Relaxed point defects in PtN2 (Pa-3)

Each is one defect in a periodic cell, named by the atoms that it adds and removes. Nearby atoms may have rearranged, and its site needn't be the most stable one. Unless it was free, the lattice is the bulk crystal's, which may come from another functional.

One interstitial Pt atom (N64Pt33, charge +2), loosely relaxed in r2SCAN:
97
Lattice="9.6409 0 0 0 9.6409 0 0 0 9.6409" pbc="T T T"
Pt 4.827 0.013 0.007
Pt 2.522 2.426 0.043
Pt 0.008 4.833 0.005
Pt 4.827 4.832 0.006
Pt 2.505 7.166 0.014
N 4.445 2.024 0.43
N 2.847 4.409 0.446
N 7.626 4.474 0.404
N 4.453 6.815 0.444
N 9.346 6.78 0.409
N 7.399 9.347 0.368
Pt 0.6 0.832 0.522
N 9.025 2.328 0.514
N 2.961 9.135 0.483
N 6.826 2.06 2.014
N 5.246 4.44 2.013
N 0.428 4.473 2.031
N 2.045 6.835 2.021
N 6.823 6.856 1.991
N 5.258 9.264 2.013
N 2.076 2.05 2.098
N 0.49 9.287 2.134
Pt 7.233 0.056 2.394
Pt 4.845 2.448 2.444
Pt 2.438 4.846 2.446
Pt 7.235 4.869 2.409
Pt 0.04 7.261 2.401
Pt 4.848 7.252 2.43
Pt 2.49 0.002 2.503
Pt 9.638 2.523 2.499
N 4.456 0.438 2.844
N 7.632 2.883 2.847
N 4.432 5.259 2.834
N 9.246 5.292 2.832
N 7.659 7.685 2.781
N 9.238 0.445 2.887
N 2.872 2.873 2.891
N 2.861 7.645 2.855
N 6.831 0.426 4.391
N 5.243 2.839 4.426
N 2.014 5.238 4.43
N 6.822 5.244 4.401
N 0.419 7.657 4.4
N 5.235 7.658 4.416
N 2.022 0.426 4.461
N 0.438 2.833 4.468
Pt 0.01 0.011 4.829
Pt 4.831 0.012 4.828
Pt 7.233 2.43 4.824
Pt 0.008 4.831 4.826
Pt 4.829 4.831 4.826
Pt 2.425 7.231 4.83
Pt 7.226 7.239 4.787
Pt 2.431 2.422 4.865
N 4.423 2.006 5.238
N 7.644 4.424 5.222
N 4.416 6.823 5.227
N 9.219 6.828 5.184
N 7.639 9.234 5.197
N 9.238 2.004 5.254
N 2.835 4.417 5.252
N 2.83 9.234 5.267
N 6.799 2.019 6.8
N 0.41 4.371 6.82
N 5.224 4.403 6.818
N 2.027 6.779 6.807
N 6.785 6.79 6.761
N 0.422 9.212 6.768
N 5.202 9.224 6.812
N 2 1.979 6.873
Pt 0.021 7.14 7.15
Pt 7.167 0.019 7.154
Pt 4.81 2.409 7.223
Pt 2.421 4.793 7.243
Pt 7.217 4.817 7.204
Pt 4.812 7.213 7.208
Pt 9.62 2.402 7.253
Pt 2.424 9.607 7.261
N 9.171 0.371 7.525
N 4.399 0.399 7.642
N 7.614 2.829 7.633
N 4.41 5.222 7.64
N 9.228 5.191 7.621
N 2.833 7.603 7.64
N 7.582 7.611 7.559
N 2.834 2.807 7.665
N 0.633 7.338 9.124
Pt 9.049 8.829 9.141
N 6.692 0.527 9.173
N 5.202 2.847 9.21
N 0.313 2.89 9.24
N 2.031 5.189 9.247
N 6.806 5.252 9.205
N 5.207 7.64 9.224
N 2.248 0.313 9.292
Pt 7.152 2.498 9.637
Pt 7.128 7.233 9.612

One interstitial Pt atom (N64Pt33, charge +4), loosely relaxed in r2SCAN:
97
Lattice="9.6409 0 0 0 9.6409 0 0 0 9.6409" pbc="T T T"
Pt 2.52 2.48 0.002
Pt 4.826 4.828 0.005
Pt 9.638 4.826 0.019
Pt 2.411 7.212 0.034
Pt 7.148 7.166 0.015
Pt 4.846 9.64 0.008
N 4.468 2.024 0.422
N 9.207 2.242 0.363
N 2.839 4.449 0.44
N 7.628 4.411 0.405
N 4.396 6.818 0.422
N 2.918 9.198 0.405
N 7.486 9.176 0.427
N 9.187 6.721 0.484
Pt 0.716 0.694 0.748
N 6.85 2.015 1.997
N 5.236 4.427 2.008
N 0.421 4.456 2.029
N 2.001 6.833 2.039
N 6.789 6.806 2.015
N 5.241 9.236 2.013
N 2.097 2.092 2.073
N 0.411 9.142 2.262
Pt 4.856 2.441 2.429
Pt 2.436 4.849 2.447
Pt 7.219 4.826 2.415
Pt 4.817 7.231 2.426
Pt 7.225 9.64 2.422
Pt 2.484 0.001 2.505
Pt 0.018 2.51 2.45
Pt 9.619 7.191 2.455
N 4.451 0.432 2.835
N 7.647 2.846 2.82
N 4.421 5.246 2.836
N 9.218 5.236 2.845
N 7.62 7.626 2.822
N 9.206 0.377 2.887
N 2.893 2.884 2.881
N 2.834 7.633 2.863
N 6.818 0.423 4.389
N 5.25 2.838 4.42
N 0.444 2.857 4.419
N 2.01 5.248 4.434
N 6.815 5.234 4.405
N 0.404 7.637 4.446
N 5.221 7.643 4.418
N 2.035 0.431 4.455
Pt 0.013 0.008 4.822
Pt 4.831 0.006 4.827
Pt 2.45 2.443 4.845
Pt 7.242 2.429 4.804
Pt 0.006 4.841 4.831
Pt 4.825 4.83 4.828
Pt 2.412 7.232 4.85
Pt 7.207 7.221 4.813
N 4.435 2.013 5.236
N 9.253 2.037 5.198
N 7.642 4.42 5.224
N 4.404 6.82 5.238
N 9.212 6.821 5.236
N 7.627 9.229 5.196
N 2.835 4.433 5.256
N 2.841 9.236 5.261
N 2.031 2.037 6.833
N 6.816 2.023 6.784
N 0.432 4.449 6.818
N 5.23 4.414 6.819
N 1.997 6.817 6.836
N 6.773 6.787 6.782
N 5.219 9.217 6.818
N 0.439 9.308 6.758
Pt 7.182 0.011 7.148
Pt 2.439 0.014 7.222
Pt 4.839 2.423 7.224
Pt 0.021 2.488 7.175
Pt 2.425 4.84 7.245
Pt 7.213 4.814 7.212
Pt 4.803 7.216 7.226
Pt 9.62 7.158 7.224
N 9.201 0.589 7.335
N 4.431 0.409 7.641
N 7.642 2.828 7.609
N 2.863 2.852 7.637
N 4.415 5.231 7.649
N 9.223 5.22 7.64
N 7.572 7.58 7.608
N 2.805 7.636 7.656
Pt 9.085 9.098 8.887
N 2.248 0.426 9.206
N 6.777 0.419 9.246
N 5.26 2.838 9.226
N 0.421 2.908 9.168
N 6.806 5.204 9.217
N 5.203 7.628 9.23
N 2.006 5.238 9.255
N 0.39 7.422 9.314
Pt 7.23 2.428 9.619

One interstitial Pt atom (N64Pt33, charge +3, atomic moments summing to 0.9 μB), loosely relaxed in r2SCAN:
97
Lattice="9.6409 0 0 0 9.6409 0 0 0 9.6409" pbc="T T T"
Pt 2.509 2.443 0.022
Pt 0.009 4.83 0.006
Pt 4.835 4.833 0.004
Pt 2.494 7.173 0.018
N 4.449 2.027 0.424
N 9.092 2.306 0.433
N 2.852 4.417 0.441
N 7.632 4.462 0.404
N 4.452 6.819 0.436
N 9.32 6.763 0.436
N 7.418 9.334 0.374
N 2.93 9.152 0.451
Pt 0.655 0.786 0.668
N 6.824 2.046 2.001
N 5.247 4.439 2.01
N 0.431 4.459 2.029
N 2.037 6.827 2.027
N 6.819 6.844 1.995
N 5.248 9.26 2.003
N 2.081 2.059 2.096
N 0.461 9.218 2.219
Pt 7.225 0.039 2.4
Pt 4.844 2.45 2.437
Pt 2.443 4.842 2.448
Pt 7.237 4.856 2.409
Pt 0.023 7.231 2.426
Pt 4.844 7.25 2.425
Pt 9.638 2.504 2.488
Pt 2.491 9.636 2.508
N 4.454 0.438 2.836
N 7.628 2.866 2.832
N 4.433 5.257 2.833
N 9.241 5.264 2.835
N 7.648 7.665 2.796
N 9.217 0.411 2.91
N 2.875 2.875 2.888
N 2.857 7.635 2.856
N 6.822 0.426 4.39
N 5.241 2.84 4.422
N 2.012 5.241 4.429
N 6.821 5.244 4.399
N 0.413 7.65 4.424
N 5.231 7.656 4.414
N 2.019 0.429 4.46
N 0.432 2.837 4.457
Pt 4.826 0.01 4.825
Pt 9.64 0.011 4.841
Pt 7.232 2.431 4.816
Pt 0.004 4.832 4.828
Pt 4.829 4.832 4.825
Pt 2.421 7.233 4.836
Pt 7.221 7.238 4.798
Pt 2.436 2.429 4.857
N 4.424 2.008 5.235
N 9.233 2.011 5.242
N 7.64 4.424 5.222
N 4.414 6.823 5.227
N 9.216 6.824 5.206
N 7.629 9.237 5.202
N 2.834 4.423 5.251
N 2.828 9.237 5.263
N 6.797 2.023 6.792
N 0.416 4.392 6.818
N 5.229 4.41 6.815
N 2.021 6.79 6.815
N 6.785 6.793 6.77
N 0.412 9.242 6.777
N 5.199 9.227 6.808
N 2 1.993 6.854
Pt 7.161 0.024 7.153
Pt 4.814 2.419 7.221
Pt 9.629 2.423 7.236
Pt 2.424 4.806 7.242
Pt 7.22 4.822 7.207
Pt 0.009 7.157 7.174
Pt 4.813 7.218 7.212
Pt 2.418 9.619 7.243
N 9.166 0.418 7.503
N 4.4 0.408 7.632
N 2.836 2.817 7.648
N 7.619 2.833 7.619
N 4.415 5.227 7.639
N 9.228 5.2 7.626
N 2.83 7.612 7.639
N 7.577 7.62 7.566
Pt 9.077 8.862 9.103
N 2.233 0.345 9.242
N 6.702 0.509 9.174
N 5.219 2.849 9.212
N 0.36 2.901 9.209
N 2.032 5.198 9.246
N 6.816 5.249 9.209
N 0.605 7.339 9.184
N 5.213 7.644 9.222
Pt 4.822 0.019 9.637
Pt 7.176 2.48 9.62
Pt 7.152 7.237 9.615

One interstitial Pt atom (N64Pt33, charge +1, atomic moments summing to 0.9 μB), loosely relaxed in r2SCAN:
97
Lattice="9.6409 0 0 0 9.6409 0 0 0 9.6409" pbc="T T T"
Pt 4.828 0.011 0.007
Pt 2.543 2.439 0.046
Pt 7.164 2.49 0.006
Pt 0.008 4.832 0.006
Pt 4.829 4.832 0.007
Pt 2.492 7.171 0.007
Pt 0.643 0.871 0.426
N 4.462 2.024 0.434
N 2.847 4.422 0.449
N 7.631 4.468 0.407
N 4.442 6.817 0.442
N 9.345 6.769 0.404
N 7.377 9.338 0.395
N 2.964 9.139 0.474
N 9.038 2.324 0.553
N 6.826 2.061 2.022
N 5.246 4.443 2.015
N 0.428 4.477 2.032
N 2.035 6.844 2.015
N 6.817 6.857 1.992
N 5.248 9.268 2.017
N 2.072 2.068 2.098
N 0.471 9.31 2.109
Pt 7.224 0.061 2.403
Pt 4.849 2.45 2.447
Pt 2.435 4.855 2.446
Pt 7.238 4.87 2.411
Pt 0.04 7.276 2.399
Pt 4.841 7.259 2.428
Pt 2.47 0.017 2.488
Pt 9.635 2.53 2.512
N 4.446 0.443 2.844
N 4.431 5.262 2.836
N 9.246 5.297 2.83
N 2.85 7.656 2.845
N 7.654 7.689 2.78
N 9.234 0.463 2.878
N 2.877 2.88 2.895
N 7.634 2.884 2.854
N 2.015 0.429 4.448
N 6.833 0.427 4.403
N 5.244 2.839 4.431
N 2.012 5.238 4.43
N 6.824 5.243 4.401
N 0.415 7.662 4.391
N 5.232 7.659 4.414
N 0.44 2.832 4.476
Pt 0.008 0.011 4.827
Pt 4.829 0.011 4.828
Pt 7.237 2.428 4.833
Pt 0.009 4.832 4.827
Pt 4.83 4.833 4.828
Pt 2.42 7.234 4.822
Pt 7.226 7.239 4.784
Pt 2.43 2.422 4.87
N 4.425 2.004 5.239
N 7.647 4.424 5.223
N 4.412 6.825 5.222
N 9.217 6.831 5.176
N 7.641 9.232 5.205
N 9.242 2 5.261
N 2.834 4.419 5.252
N 2.824 9.235 5.251
N 6.807 2.006 6.809
N 0.412 4.365 6.823
N 5.226 4.4 6.819
N 2.023 6.778 6.8
N 6.78 6.782 6.758
N 0.422 9.199 6.775
N 5.21 9.219 6.811
N 2.003 1.974 6.874
Pt 0.022 7.133 7.141
Pt 7.185 0.004 7.165
Pt 4.818 2.404 7.226
Pt 2.421 4.793 7.243
Pt 7.221 4.808 7.206
Pt 4.808 7.211 7.205
Pt 9.617 2.386 7.253
Pt 2.431 9.603 7.251
N 9.184 0.353 7.544
N 4.408 0.395 7.637
N 7.622 2.819 7.639
N 4.412 5.219 7.64
N 9.23 5.185 7.621
N 2.831 7.602 7.632
N 7.585 7.594 7.556
N 2.84 2.806 7.662
N 0.618 7.336 9.1
N 6.692 0.523 9.18
N 5.214 2.846 9.213
N 0.311 2.893 9.249
N 2.027 5.194 9.246
N 6.811 5.239 9.205
N 5.194 7.638 9.22
Pt 9.014 8.793 9.227
N 2.278 0.323 9.259
Pt 7.113 7.221 9.608

One interstitial Pt atom (N64Pt33, charge +5, atomic moments summing to 0.9 μB), loosely relaxed in r2SCAN:
97
Lattice="9.6409 0 0 0 9.6409 0 0 0 9.6409" pbc="T T T"
Pt 4.83 0.009 0.007
Pt 2.508 2.472 0.005
Pt 0.008 4.83 0.008
Pt 4.828 4.831 0.006
Pt 2.439 7.209 0.032
Pt 7.153 7.188 0.007
N 4.459 2.031 0.424
N 9.195 2.252 0.37
N 2.843 4.439 0.438
N 7.634 4.431 0.404
N 4.409 6.817 0.425
N 2.912 9.196 0.408
N 9.237 6.742 0.472
N 7.422 9.239 0.452
Pt 0.683 0.679 0.709
N 6.841 2.032 2.007
N 5.239 4.433 2.01
N 0.426 4.455 2.027
N 2.013 6.835 2.04
N 6.796 6.819 2.015
N 5.23 9.248 2.018
N 2.084 2.082 2.073
N 0.413 9.151 2.267
Pt 7.216 0.019 2.433
Pt 4.848 2.447 2.431
Pt 2.439 4.846 2.447
Pt 7.226 4.835 2.414
Pt 4.82 7.237 2.428
Pt 2.475 0.006 2.502
Pt 0.015 2.502 2.452
Pt 9.631 7.199 2.455
N 4.439 0.438 2.839
N 7.644 2.856 2.826
N 4.424 5.25 2.836
N 9.227 5.24 2.841
N 7.625 7.637 2.82
N 9.203 0.387 2.897
N 2.884 2.88 2.878
N 2.84 7.637 2.864
N 6.815 0.426 4.397
N 0.44 2.848 4.424
N 5.249 2.84 4.419
N 2.012 5.244 4.431
N 6.817 5.235 4.403
N 0.407 7.635 4.443
N 5.223 7.646 4.417
N 2.032 0.431 4.456
Pt 0.009 0.01 4.827
Pt 4.829 0.01 4.827
Pt 2.448 2.441 4.844
Pt 7.238 2.431 4.81
Pt 0.007 4.832 4.828
Pt 4.827 4.83 4.826
Pt 2.418 7.23 4.845
Pt 7.209 7.221 4.811
N 4.433 2.015 5.235
N 9.25 2.03 5.21
N 7.643 4.42 5.222
N 4.408 6.821 5.234
N 9.216 6.816 5.23
N 7.626 9.23 5.199
N 2.837 4.429 5.251
N 2.842 9.235 5.257
N 2.032 2.027 6.834
N 6.817 2.025 6.79
N 0.429 4.427 6.814
N 5.231 4.414 6.817
N 2.013 6.807 6.829
N 6.774 6.782 6.776
N 5.219 9.223 6.815
N 0.451 9.279 6.757
Pt 2.442 0.003 7.22
Pt 7.182 0.015 7.153
Pt 4.837 2.425 7.223
Pt 0.024 2.466 7.195
Pt 2.429 4.828 7.241
Pt 7.216 4.815 7.207
Pt -0.001 7.16 7.202
Pt 4.809 7.215 7.22
N 9.237 0.522 7.379
N 4.429 0.412 7.636
N 2.861 2.844 7.638
N 7.642 2.828 7.614
N 4.416 5.23 7.644
N 9.229 5.21 7.628
N 2.816 7.63 7.648
N 7.574 7.58 7.583
Pt 8.989 8.997 8.943
N 2.243 0.417 9.2
N 6.748 0.462 9.244
N 5.25 2.846 9.226
N 0.414 2.916 9.181
N 6.812 5.223 9.216
N 5.202 7.631 9.227
N 2.021 5.231 9.25
N 0.457 7.408 9.286
Pt 7.217 2.449 9.623

One interstitial Pt atom (N64Pt33, charge -1, atomic moments summing to 0.9 μB), loosely relaxed in r2SCAN:
97
Lattice="9.6409 0 0 0 9.6409 0 0 0 9.6409" pbc="T T T"
Pt 7.236 2.399 0.001
Pt 9.502 4.842 0.027
Pt 2.415 7.219 0.002
Pt 7.235 7.219 0.002
Pt 9.585 9.563 0.005
Pt 3.015 1.445 0.17
N 9.146 1.909 0.426
N 7.588 4.412 0.426
N 4.433 6.843 0.403
N 9.22 6.82 0.441
N 2.722 9.075 0.449
N 7.638 9.209 0.433
N 4.743 2.051 0.502
N 3.005 4.685 0.465
N 6.854 2.014 2.026
N 0.379 4.429 2.024
N 5.251 4.438 2.017
N 1.998 6.824 2.014
N 6.823 6.829 2.009
N 0.397 9.212 2.024
N 5.261 9.226 2.011
N 1.995 1.988 2.117
Pt 7.24 0.003 2.428
Pt 0.012 2.407 2.427
Pt 7.225 4.833 2.432
Pt 2.428 4.856 2.422
Pt 4.831 7.24 2.41
Pt 9.637 7.227 2.434
Pt 4.892 2.435 2.451
Pt 2.385 9.602 2.469
N 4.431 0.408 2.82
N 9.235 0.404 2.835
N 2.832 2.82 2.842
N 7.659 2.833 2.833
N 4.423 5.246 2.833
N 2.826 7.624 2.832
N 7.641 7.643 2.83
N 9.215 5.238 2.854
N 2.015 0.4 4.432
N 6.831 0.402 4.412
N 0.421 2.814 4.403
N 5.227 2.819 4.444
N 1.988 5.213 4.409
N 6.822 5.221 4.419
N 0.414 7.625 4.424
N 5.236 7.634 4.405
Pt 2.414 2.399 4.823
Pt 7.235 2.398 4.822
Pt 4.82 4.817 4.825
Pt 9.637 4.808 4.832
Pt 2.414 7.22 4.823
Pt 7.234 7.219 4.822
Pt 0.01 9.622 4.821
Pt 4.834 9.63 4.813
N 4.409 1.985 5.24
N 9.243 1.98 5.198
N 2.816 4.399 5.213
N 7.64 4.395 5.231
N 4.414 6.813 5.219
N 9.233 6.805 5.238
N 2.843 9.226 5.236
N 7.648 9.217 5.223
N 1.996 1.979 6.804
N 6.811 1.966 6.811
N 0.398 4.389 6.824
N 5.233 4.394 6.812
N 2.003 6.815 6.812
N 6.83 6.796 6.815
N 0.406 9.193 6.811
N 5.257 9.2 6.79
Pt 4.818 2.389 7.219
Pt 9.578 2.362 7.193
Pt 2.442 4.839 7.175
Pt 7.231 4.795 7.214
Pt 4.834 7.21 7.208
Pt 9.64 7.199 7.232
Pt 2.4 9.583 7.222
Pt 7.247 9.606 7.209
N 2.832 2.814 7.529
N 4.453 0.367 7.62
N 9.219 0.36 7.627
N 7.618 2.784 7.618
N 4.43 5.228 7.622
N 9.21 5.212 7.632
N 2.831 7.615 7.63
N 7.649 7.61 7.635
N 0.091 2.74 9.142
N 1.821 0.109 9.179
N 6.892 0.386 9.215
N 5.324 2.887 9.219
N 6.836 5.229 9.21
N 2.098 5.364 9.195
N 0.396 7.595 9.24
N 5.25 7.618 9.202
Pt 1.821 3.339 9.473
Pt 4.886 4.875 9.639
Pt 4.984 9.598 9.615

One interstitial N atom (N65Pt32, charge +1), loosely relaxed in r2SCAN:
97
Lattice="9.6409 0 0 0 9.6409 0 0 0 9.6409" pbc="T T T"
Pt 4.812 0.013 0.005
N 9.165 2.011 0.34
N 4.387 2.029 0.393
N 7.627 4.423 0.396
N 2.81 4.451 0.364
N 4.409 6.828 0.403
N 9.227 6.832 0.41
N 7.639 9.237 0.408
N 2.818 9.252 0.426
N 1.574 1.984 1.468
N 6.822 1.993 1.979
N 0.373 4.411 1.982
N 5.235 4.412 1.986
N 1.987 6.793 1.99
N 6.822 6.824 1.996
N 0.409 9.215 2.021
N 5.238 9.213 2.004
Pt 4.876 2.408 2.419
Pt 9.501 2.411 2.374
Pt 2.411 4.804 2.389
Pt 7.222 4.834 2.4
Pt 4.829 7.215 2.405
Pt 9.634 7.223 2.414
Pt 7.232 9.625 2.407
N 2.232 1.871 2.511
Pt 2.454 9.541 2.53
N 9.215 0.386 2.831
N 7.595 2.84 2.823
N 4.412 5.22 2.813
N 9.22 5.23 2.816
N 2.83 7.571 2.82
N 7.646 7.638 2.823
N 4.455 0.375 2.857
N 2.989 2.882 2.958
N 6.833 0.399 4.412
N 0.401 2.816 4.408
N 5.254 2.816 4.424
N 2.002 5.212 4.399
N 6.823 5.23 4.404
N 0.415 7.632 4.418
N 5.237 7.631 4.413
N 2.029 0.358 4.494
Pt 7.238 2.401 4.827
Pt 4.83 4.819 4.819
Pt 9.638 4.817 4.813
Pt 2.417 7.207 4.832
Pt 7.235 7.227 4.823
Pt 0.008 9.63 4.836
Pt 4.847 9.621 4.844
Pt 2.444 2.41 4.893
N 4.442 1.985 5.246
N 9.236 1.992 5.225
N 2.83 4.416 5.236
N 7.643 4.41 5.227
N 4.42 6.807 5.234
N 9.234 6.814 5.234
N 7.651 9.224 5.235
N 2.846 9.189 5.285
N 2.002 1.992 6.822
N 6.825 1.995 6.815
N 0.407 4.419 6.808
N 5.237 4.414 6.812
N 1.997 6.831 6.828
N 6.82 6.826 6.82
N 0.417 9.23 6.831
N 5.24 9.226 6.839
Pt 4.837 2.411 7.22
Pt 9.628 2.419 7.209
Pt 2.411 4.839 7.211
Pt 7.23 4.829 7.22
Pt 4.825 7.231 7.235
Pt 9.639 7.236 7.231
Pt 2.421 9.628 7.249
Pt 7.236 9.637 7.231
N 4.418 0.413 7.649
N 9.232 0.415 7.638
N 2.863 2.838 7.571
N 7.64 2.827 7.623
N 4.411 5.235 7.628
N 9.224 5.241 7.625
N 2.828 7.645 7.648
N 7.644 7.644 7.642
N 1.995 0.412 9.217
N 6.814 0.412 9.224
N 5.219 2.839 9.219
N 0.343 2.865 9.172
N 6.814 5.244 9.217
N 1.985 5.269 9.203
N 0.408 7.656 9.234
N 5.228 7.656 9.233
Pt 2.379 2.507 9.501
Pt 9.638 0.004 9.636
Pt 7.205 2.42 9.612
Pt 4.818 4.835 9.624
Pt 9.619 4.845 9.622
Pt 2.405 7.247 9.638
Pt 7.227 7.24 9.637

One interstitial N atom (N65Pt32, charge +3), loosely relaxed in r2SCAN:
97
Lattice="9.6409 0 0 0 9.6409 0 0 0 9.6409" pbc="T T T"
Pt 4.962 0.068 0.046
N 2.373 9.142 0.036
N 9.233 2.019 0.408
N 4.462 2.06 0.418
N 2.836 4.403 0.42
N 7.64 4.432 0.412
N 4.401 6.842 0.396
N 9.2 6.807 0.407
N 7.632 9.239 0.42
N 3.274 9.344 0.862
N 2.02 2.034 2.035
N 6.843 2.034 2.008
N 0.41 4.438 2
N 5.237 4.438 2.004
N 1.985 6.844 2.003
N 6.819 6.846 2.001
N 0.419 9.266 2.022
N 5.3 9.262 2.071
Pt 7.256 0.028 2.429
Pt 0.012 2.431 2.416
Pt 4.848 2.448 2.426
Pt 2.418 4.835 2.416
Pt 7.233 4.847 2.405
Pt 4.828 7.247 2.418
Pt 9.635 7.244 2.407
Pt 2.455 0.039 2.554
N 9.243 0.425 2.822
N 7.658 2.848 2.823
N 2.84 2.853 2.835
N 9.231 5.237 2.818
N 4.415 5.252 2.815
N 2.822 7.63 2.834
N 7.644 7.656 2.822
N 4.483 0.454 2.885
N 6.833 0.431 4.417
N 0.417 2.841 4.411
N 5.241 2.85 4.424
N 1.998 5.244 4.403
N 6.821 5.246 4.405
N 0.401 7.65 4.401
N 5.229 7.66 4.422
N 1.985 0.447 4.462
Pt 4.84 0.023 4.846
Pt 9.631 0.017 4.818
Pt 2.417 2.447 4.826
Pt 7.237 2.435 4.82
Pt 4.824 4.842 4.819
Pt 9.639 4.838 4.815
Pt 2.4 7.232 4.815
Pt 7.226 7.24 4.818
N 4.421 2.029 5.239
N 9.233 2.021 5.221
N 2.823 4.436 5.229
N 7.64 4.43 5.228
N 4.406 6.834 5.228
N 9.221 6.829 5.211
N 2.836 9.245 5.22
N 7.643 9.243 5.228
N 1.997 2.029 6.803
N 6.823 2.021 6.819
N 0.404 4.415 6.814
N 5.231 4.44 6.818
N 1.976 6.804 6.784
N 6.805 6.832 6.817
N 0.377 9.227 6.802
N 5.231 9.256 6.835
Pt 2.38 0.013 7.149
Pt 7.231 0.005 7.218
Pt 4.83 2.431 7.231
Pt 9.639 2.426 7.219
Pt 2.405 4.821 7.216
Pt 7.23 4.833 7.226
Pt 4.81 7.245 7.228
Pt 9.612 7.22 7.206
N 9.207 0.422 7.606
N 2.829 2.828 7.631
N 7.647 2.837 7.633
N 4.407 5.232 7.633
N 9.225 5.232 7.631
N 2.788 7.618 7.581
N 7.624 7.642 7.633
N 4.426 0.42 7.653
N 1.838 0.518 9.038
N 6.878 0.44 9.202
N 0.41 2.831 9.226
N 5.256 2.862 9.227
N 2.004 5.184 9.225
N 6.826 5.25 9.224
N 0.332 7.609 9.198
N 5.233 7.65 9.232
Pt 9.564 0.01 9.609
Pt 2.423 2.422 9.635
Pt 7.248 2.443 9.637
Pt 4.835 4.845 9.638
Pt 9.633 4.82 9.638
Pt 2.326 7.174 9.572
Pt 7.22 7.233 9.64

One interstitial N atom (N65Pt32, charge -1), loosely relaxed in r2SCAN:
97
Lattice="9.6409 0 0 0 9.6409 0 0 0 9.6409" pbc="T T T"
Pt 0.014 0.01 0.01
Pt 4.822 0.012 0.02
Pt 2.415 7.232 0.011
Pt 7.235 7.241 0.009
N 9.16 2.028 0.339
N 4.382 2.026 0.41
N 2.794 4.409 0.376
N 7.625 4.421 0.408
N 4.414 6.818 0.419
N 9.236 6.839 0.419
N 2.838 9.24 0.432
N 7.655 9.241 0.42
N 1.52 2.015 1.508
N 6.822 1.991 1.999
N 0.368 4.43 1.979
N 5.233 4.398 2.004
N 1.998 6.761 2.002
N 6.837 6.83 2.006
N 0.442 9.226 2.026
N 5.266 9.2 2.022
Pt 9.508 2.487 2.343
N 2.404 1.791 2.359
Pt 4.881 2.409 2.445
Pt 2.399 4.773 2.399
Pt 7.215 4.829 2.416
Pt 0.007 7.231 2.42
Pt 4.833 7.2 2.418
Pt 7.258 9.636 2.417
Pt 2.521 9.53 2.534
N 9.25 0.415 2.818
N 4.405 5.204 2.824
N 9.217 5.245 2.821
N 2.829 7.537 2.833
N 7.657 7.644 2.831
N 4.485 0.361 2.878
N 7.572 2.83 2.855
N 2.998 2.821 2.999
N 6.848 0.399 4.42
N 0.421 2.824 4.376
N 5.265 2.809 4.442
N 2.006 5.205 4.406
N 6.824 5.228 4.417
N 0.426 7.633 4.421
N 5.244 7.619 4.425
N 2.057 0.364 4.476
Pt 0.032 -0.001 4.823
Pt 7.234 2.4 4.834
Pt 0.006 4.813 4.817
Pt 4.831 4.81 4.832
Pt 2.424 7.195 4.838
Pt 7.245 7.227 4.831
Pt 2.447 2.406 4.878
Pt 4.862 9.611 4.856
N 9.25 1.999 5.202
N 2.831 4.402 5.239
N 7.647 4.405 5.232
N 4.426 6.8 5.248
N 9.242 6.819 5.239
N 7.671 9.229 5.242
N 4.45 1.978 5.258
N 2.856 9.188 5.292
N 2.008 1.986 6.817
N 6.839 1.991 6.833
N 0.413 4.417 6.808
N 5.239 4.406 6.826
N 2.006 6.83 6.841
N 6.832 6.825 6.831
N 0.427 9.232 6.833
N 5.249 9.22 6.858
Pt 4.843 2.402 7.226
Pt 9.638 2.418 7.204
Pt 2.417 4.829 7.214
Pt 7.232 4.824 7.228
Pt 0.01 7.239 7.238
Pt 4.834 7.224 7.248
Pt 7.249 9.639 7.245
Pt 2.427 9.626 7.26
N 9.243 0.417 7.643
N 2.864 2.831 7.565
N 7.644 2.824 7.634
N 4.412 5.226 7.643
N 9.231 5.239 7.626
N 4.424 0.407 7.665
N 2.834 7.637 7.662
N 7.654 7.641 7.652
N 2.005 0.404 9.229
N 6.826 0.414 9.239
N 5.217 2.826 9.233
N 0.345 2.86 9.159
N 6.81 5.241 9.23
N 1.99 5.252 9.215
N 5.235 7.646 9.247
N 0.42 7.657 9.244
Pt 2.363 2.467 9.497
Pt 7.213 2.421 9.626
Pt 4.809 4.817 9.639
Pt 9.622 4.846 9.625
